Relaxed structures from a DFT study of the Pt vacancy at the coherent twin boundary on (111) in Pt (Fm-3m)

They can include metastable forms and reference structures, such as a clean host or a free molecule. Learned potentials proposed many of the starting structures, and made any amorphous part.

A guest at one site (Pt191), relaxed in r2SCAN:
191
Lattice="8.3613 -4.8274 0 0 9.6548 0 0 0 36.4897" pbc="T T T"
Pt 5.561 -3.21 2.217
Pt 1.354 -0.782 2.16
Pt 4.155 -0.786 2.217
Pt 6.965 -0.836 2.217
Pt 0 1.564 2.16
Pt 2.801 1.617 2.217
Pt 5.603 1.622 2.217
Pt 1.396 3.992 2.217
Pt 4.206 4.041 2.217
Pt 7.007 4.045 2.16
Pt 0 6.421 2.217
Pt 2.759 6.45 2.217
Pt 6.97 -4.024 4.459
Pt 2.787 -1.609 4.497
Pt 5.571 -1.608 4.495
Pt 1.391 0.803 4.459
Pt 4.183 0.807 4.495
Pt 6.969 0.801 4.495
Pt 0 3.218 4.497
Pt 2.791 3.219 4.495
Pt 5.575 3.219 4.497
Pt 1.392 5.628 4.495
Pt 4.178 5.635 4.495
Pt 0 8.048 4.459
Pt 0 0 6.743
Pt 4.18 -2.413 6.772
Pt 6.968 -2.418 6.762
Pt 2.783 0.002 6.762
Pt 5.574 0 6.77
Pt 1.393 2.409 6.762
Pt 4.181 2.414 6.772
Pt 6.971 2.417 6.762
Pt 0 4.827 6.772
Pt 2.787 4.827 6.77
Pt 5.578 4.829 6.762
Pt 1.39 7.244 6.762
Pt 5.572 -3.217 9.068
Pt 1.394 -0.805 9.063
Pt 4.181 -0.804 9.075
Pt 6.967 -0.805 9.075
Pt 0 1.609 9.063
Pt 2.79 1.611 9.068
Pt 5.575 1.609 9.075
Pt 1.394 4.023 9.075
Pt 4.181 4.023 9.075
Pt 6.968 4.023 9.063
Pt 0 6.434 9.068
Pt 2.787 6.436 9.075
Pt 4.181 -2.414 11.378
Pt 6.968 -2.415 11.373
Pt 0 0 11.369
Pt 2.786 0 11.373
Pt 5.574 0 11.379
Pt 1.393 2.412 11.373
Pt 4.18 2.413 11.378
Pt 6.968 2.415 11.373
Pt 0 4.828 11.378
Pt 2.787 4.827 11.379
Pt 5.576 4.827 11.373
Pt 1.393 7.242 11.373
Pt 6.968 -4.023 13.647
Pt 1.393 0.804 13.647
Pt 0 8.046 13.647
Pt 2.787 -1.609 13.65
Pt 5.575 -1.61 13.651
Pt 4.18 0.804 13.651
Pt 6.968 0.806 13.651
Pt 0 3.219 13.65
Pt 2.786 3.218 13.651
Pt 5.574 3.218 13.65
Pt 1.394 5.633 13.651
Pt 4.182 5.631 13.651
Pt 5.574 -3.218 15.928
Pt 1.393 -0.805 15.927
Pt 4.181 -0.805 15.929
Pt 6.968 -0.805 15.929
Pt 0 1.609 15.927
Pt 2.787 1.609 15.928
Pt 5.574 1.609 15.929
Pt 1.393 4.023 15.929
Pt 4.181 4.023 15.929
Pt 6.968 4.023 15.927
Pt 0 6.437 15.928
Pt 2.787 6.437 15.929
Pt 4.181 -2.414 18.208
Pt 6.968 -2.414 18.208
Pt 0 0 18.208
Pt 2.787 0 18.208
Pt 5.574 0 18.208
Pt 1.393 2.413 18.208
Pt 4.181 2.414 18.208
Pt 6.968 2.414 18.208
Pt 0 4.827 18.208
Pt 2.787 4.827 18.208
Pt 5.575 4.827 18.208
Pt 1.393 7.241 18.208
Pt 6.968 -4.023 20.489
Pt 2.787 -1.609 20.488
Pt 5.574 -1.609 20.487
Pt 1.393 0.805 20.489
Pt 4.181 0.805 20.487
Pt 6.968 0.805 20.487
Pt 0 3.218 20.488
Pt 2.787 3.218 20.487
Pt 5.574 3.218 20.488
Pt 1.393 5.632 20.487
Pt 4.181 5.632 20.487
Pt 0 8.046 20.489
Pt 5.574 -3.218 22.765
Pt 1.393 -0.804 22.768
Pt 4.18 -0.804 22.764
Pt 6.968 -0.806 22.764
Pt 0 1.608 22.768
Pt 2.787 1.609 22.765
Pt 5.575 1.61 22.764
Pt 1.394 4.022 22.764
Pt 4.182 4.024 22.764
Pt 6.968 4.023 22.768
Pt 0 6.436 22.765
Pt 2.786 6.437 22.764
Pt 4.18 -2.413 25.037
Pt 6.968 -2.415 25.042
Pt 0 0 25.046
Pt 2.786 0 25.042
Pt 5.574 0 25.036
Pt 1.393 2.412 25.042
Pt 4.181 2.414 25.037
Pt 6.968 2.415 25.042
Pt 0 4.827 25.037
Pt 2.787 4.827 25.036
Pt 5.576 4.827 25.042
Pt 1.393 7.242 25.042
Pt 2.79 -1.611 27.347
Pt 5.575 -1.609 27.341
Pt 4.181 0.804 27.341
Pt 6.967 0.805 27.341
Pt 0 3.221 27.347
Pt 2.787 3.218 27.341
Pt 5.572 3.217 27.347
Pt 1.394 5.632 27.341
Pt 4.181 5.631 27.341
Pt 6.968 -4.023 27.352
Pt 1.394 0.805 27.352
Pt 0 8.046 27.352
Pt 4.181 -2.414 29.643
Pt 5.574 0 29.645
Pt 4.18 2.413 29.643
Pt 0 4.828 29.643
Pt 2.787 4.827 29.645
Pt 6.971 -2.417 29.654
Pt 0 0 29.672
Pt 2.783 -0.002 29.654
Pt 1.39 2.411 29.654
Pt 6.968 2.418 29.654
Pt 5.578 4.826 29.654
Pt 1.393 7.246 29.654
Pt 5.575 -3.219 31.918
Pt 4.183 -0.807 31.921
Pt 6.969 -0.801 31.921
Pt 2.787 1.609 31.918
Pt 5.571 1.608 31.921
Pt 1.392 4.026 31.921
Pt 4.178 4.02 31.921
Pt 0 6.437 31.918
Pt 2.791 6.436 31.921
Pt 1.391 -0.803 31.957
Pt 0 1.606 31.957
Pt 6.97 4.024 31.957
Pt 2.801 -1.617 34.198
Pt 5.603 -1.622 34.198
Pt 4.155 0.786 34.198
Pt 6.965 0.836 34.198
Pt 0 3.234 34.198
Pt 2.759 3.205 34.198
Pt 5.561 3.21 34.198
Pt 4.206 5.614 34.198
Pt 1.396 5.663 34.198
Pt 7.007 -4.045 34.255
Pt 1.354 0.782 34.255
Pt 0 8.091 34.255
Pt 7.002 -2.473 36.453
Pt 4.181 -2.414 36.453
Pt 2.719 0 36.453
Pt 5.574 0 36.453
Pt 1.359 2.354 36.453
Pt 4.181 2.414 36.453
Pt 7.002 2.473 36.453
Pt 0 4.827 36.453
Pt 2.787 4.827 36.453
Pt 5.643 4.827 36.453
Pt 1.359 7.3 36.453
